Relaxed surfaces of Pd2Se3 (Pbcn)

Miller indices refer to the conventional cell with roughly a = 9.2 Å, b = 6.5 Å, c = 6.7 Å. A slab's termination, or an adsorbate's site, needn't be the most stable one. Unless it was free, the lattice is the bulk crystal's, which may come from another functional.

A (100) slab (16 Pd and 24 Se atoms), relaxed in r2SCAN+rVV10:
40
Lattice="6.5306 0 0 0 6.6328 0 0 0 30.5673" pbc="T T F"
Se 0.663 0.663 7.18
Se 5.868 3.979 7.18
Pd 1.517 2.943 7.754
Pd 5.014 6.259 7.754
Se 3.609 1.585 8.432
Se 2.922 4.901 8.432
Pd 1.619 0.208 9.48
Pd 4.911 3.524 9.48
Se 0.646 2.516 10.128
Se 5.885 5.833 10.128
Se 3.915 2.64 11.618
Se 2.615 5.957 11.618
Pd 4.846 0.315 12.162
Pd 1.684 3.632 12.162
Se 0.3 1.733 13.003
Se 6.23 5.05 13.003
Pd 4.868 3.16 13.939
Pd 1.662 6.477 13.939
Se 3.933 0.819 14.503
Se 2.598 4.136 14.503
Se 0.667 0.819 16.065
Se 5.863 4.136 16.065
Pd 1.603 3.16 16.628
Pd 4.927 6.477 16.628
Se 3.566 1.733 17.565
Se 2.965 5.05 17.565
Pd 1.581 0.315 18.406
Pd 4.95 3.632 18.406
Se 0.65 2.64 18.949
Se 5.881 5.957 18.949
Se 3.911 2.516 20.439
Se 2.62 5.833 20.439
Pd 4.885 0.208 21.087
Pd 1.646 3.524 21.087
Se 0.343 1.585 22.135
Se 6.187 4.901 22.135
Pd 4.782 2.943 22.813
Pd 1.748 6.259 22.813
Se 3.928 0.663 23.388
Se 2.602 3.979 23.388

A (010) slab (16 Pd and 24 Se atoms), relaxed in r2SCAN+rVV10:
40
Lattice="6.6328 0 0 0 8.9987 0 0 0 26.7401" pbc="T T F"
Se 1.642 4.293 6.992
Se 1.937 1.933 7.142
Se 0.864 7.533 7.672
Pd 0.094 0.915 8.429
Pd 3.448 3.585 8.482
Pd 6.577 5.279 8.489
Pd 2.906 7.852 8.976
Se 4.209 5.782 9.203
Se 5.814 3.045 9.276
Se 4.967 8.897 9.83
Se 1.653 0.269 10.495
Se 2.676 3.116 10.843
Se 0.805 5.881 10.817
Pd 3.228 5.448 11.649
Pd 0.241 3.57 11.655
Pd 6.485 8.043 11.749
Pd 3.667 0.958 11.787
Se 6.026 1.415 12.651
Se 4.139 7.592 12.664
Se 5.043 4.504 13.113
Se 1.727 4.504 13.592
Se 0.823 7.592 14.041
Se 2.709 1.415 14.055
Pd 0.351 0.958 14.919
Pd 3.169 8.043 14.957
Pd 3.557 3.57 15.051
Pd 6.545 5.448 15.057
Se 5.992 3.116 15.862
Se 4.121 5.881 15.889
Se 4.97 0.269 16.21
Se 1.65 8.897 16.876
Se 2.498 3.045 17.43
Se 0.893 5.782 17.503
Pd 6.222 7.852 17.729
Pd 0.131 3.585 18.224
Pd 3.261 5.279 18.217
Pd 3.411 0.915 18.277
Se 4.181 7.533 19.033
Se 5.253 1.933 19.564
Se 4.958 4.293 19.713

A (101) slab (16 Pd and 24 Se atoms), relaxed in r2SCAN+rVV10:
40
Lattice="6.5306 0 0 0 11.179 0 0 0 24.4629" pbc="T T F"
Se 6.338 1.966 7.478
Se 0.15 10.694 7.754
Se 3.064 0.896 7.965
Se 2.397 8.687 8.035
Se 3.42 4.954 8.24
Pd 1.81 3.046 8.289
Pd 4.617 9.636 8.402
Pd 1.584 6.593 8.953
Se 5.77 7.562 9.238
Pd 5.031 1.161 9.414
Pd 1.788 10.623 9.678
Se 0.607 4.516 9.844
Pd 4.779 5.337 10.334
Se 3.971 2.985 10.856
Se 0.43 1.158 10.998
Se 2.949 7.006 10.953
Se 3.942 10.771 11.033
Pd 4.991 8.489 11.509
Pd 1.629 3.193 11.809
Se 0.767 9.474 11.913
Se 5.764 6.268 12.55
Pd 4.902 1.37 12.654
Pd 1.54 7.252 12.954
Se 2.589 4.971 13.43
Se 6.1 3.404 13.464
Se 3.582 8.736 13.51
Se 2.56 1.578 13.607
Pd 1.752 10.404 14.129
Se 5.924 0.046 14.619
Pd 4.743 5.119 14.785
Pd 1.499 3.401 15.049
Se 0.761 8.179 15.225
Pd 4.946 9.149 15.51
Pd 1.914 6.105 16.061
Pd 4.721 1.516 16.174
Se 3.111 10.788 16.223
Se 4.134 7.055 16.428
Se 3.467 3.666 16.498
Se 6.381 5.047 16.709
Se 0.193 2.597 16.985

A (110) slab (16 Pd and 24 Se atoms), relaxed in r2SCAN+rVV10 with the first 16 atoms held:
40
Lattice="6.6328 0 0 0 11.1187 0 0 0 24.2096" pbc="T T F"
Pd 3.544 5.157 10.293
Pd 6.405 10.716 10.293
Se 0.72 1.907 10.787
Se 2.596 7.466 10.787
Se 5.913 4.988 11.29
Se 4.037 10.547 11.29
Pd 3.089 1.738 11.784
Pd 0.228 7.297 11.784
Se 2.596 4.164 12.425
Se 0.72 9.723 12.425
Pd 0.228 3.268 12.895
Pd 3.089 8.828 12.895
Se 4.975 1.706 13.438
Se 4.975 7.265 13.438
Se 1.658 1.353 13.925
Se 1.658 6.912 13.925
Se 1.172 2.804 7.296
Se 2.144 8.363 7.296
Pd 3 1.357 8.092
Se 5.008 5.461 8.136
Pd 0.316 6.916 8.092
Se 4.942 11.02 8.136
Se 1.804 4.952 8.26
Se 1.512 10.512 8.26
Pd 6.477 3.711 9.251
Pd 3.472 9.271 9.251
Se 4.173 2.755 9.68
Se 5.776 8.315 9.68
Pd 3.685 5.312 14.52
Pd 6.264 10.872 14.52
Se 6.165 4.525 15.01
Se 3.784 10.085 15.01
Pd 3.47 1.456 15.538
Pd 6.48 7.015 15.538
Pd 0.817 2.726 16.005
Pd 2.5 8.285 16.005
Se 2.961 3.739 16.279
Se 0.356 9.299 16.279
Se 5.714 1.137 16.582
Se 4.236 6.696 16.582

A (211) slab (32 Pd and 48 Se atoms), relaxed in r2SCAN+rVV10 with the first 28 atoms held:
80
Lattice="9.3082 0 0 -0.1444 12.946 0 0 0 27.2788" pbc="T T F"
Se 3.262 6.937 11.362
Se 5.94 8.901 11.403
Se 0.021 4.563 11.718
Se 2.27 10.808 11.938
Se 7.038 1.702 12.106
Se -0.021 7.947 12.326
Se 3.368 3.609 12.641
Se 6.047 5.573 12.682
Se 1.077 0.747 13.029
Se 5.553 11.738 12.98
Pd 3.256 12.651 13.412
Pd 7.946 12.677 13.387
Pd 1.073 3.216 13.645
Pd 3.653 5.948 13.634
Pd 8.343 5.974 13.609
Pd 5.692 3.19 13.669
Pd 5.944 9.434 13.892
Pd 1.326 9.459 13.867
Se 3.649 8.417 14.25
Se 8.338 10.373 14.299
Se 7.988 3.592 14.597
Se 1.358 5.556 14.638
Se 4.748 1.218 14.953
Se 6.996 7.463 15.173
Se 2.312 11.302 15.341
Se 4.705 4.601 15.561
Se 8.095 0.263 15.875
Se 1.465 2.227 15.917
Se 6.58 0.669 6.94
Se 3.613 2.606 7.626
Se 8.273 4.186 8.001
Pd 6.204 2.828 8.057
Se 6.995 10.198 8.195
Pd 8.152 12.387 8.179
Pd 1.205 3.311 8.303
Pd 4.64 0.521 8.393
Se 1.212 11.551 8.446
Se 4.665 7.838 8.572
Se 2.314 5.385 8.813
Se 4.93 11.153 9.039
Se 0.14 1.37 9.193
Se 1.252 9.271 9.164
Se 8.055 6.905 9.333
Pd 3.315 3.366 10.036
Se 5.686 4.169 9.993
Pd 7.904 3.071 10.215
Pd 8.204 9.241 10.324
Pd 3.641 9.317 10.311
Pd 5.738 6.607 10.434
Pd 1.003 6.57 10.506
Se 3.637 0.924 10.633
Pd 1.194 12.719 10.687
Pd 5.868 12.817 10.724
Se 8.179 11.716 11.041
Se 5.711 10.394 16.238
Se 1.089 8.241 16.645
Pd 8.022 9.294 16.554
Pd 3.388 9.392 16.592
Pd 3.723 2.595 16.773
Pd 8.297 2.557 16.845
Pd 0.941 12.794 16.968
Pd 5.686 12.869 16.955
Pd 6.13 6.093 17.063
Pd 1.411 5.798 17.243
Se 8.348 4.996 17.286
Se 5.98 2.259 17.946
Se 4.586 7.794 18.085
Se 3.33 12.839 18.115
Se 8.96 10.958 18.24
Se 2.412 3.78 18.466
Se 0.061 1.326 18.707
Se 3.37 10.559 18.832
Pd 0.086 8.643 18.886
Pd 3.521 5.853 18.976
Pd 5.738 9.723 19.1
Se 6.895 11.913 19.084
Pd 7.831 6.337 19.222
Se 5.761 4.978 19.278
Se 1.114 6.558 19.652
Se 7.455 8.495 20.339
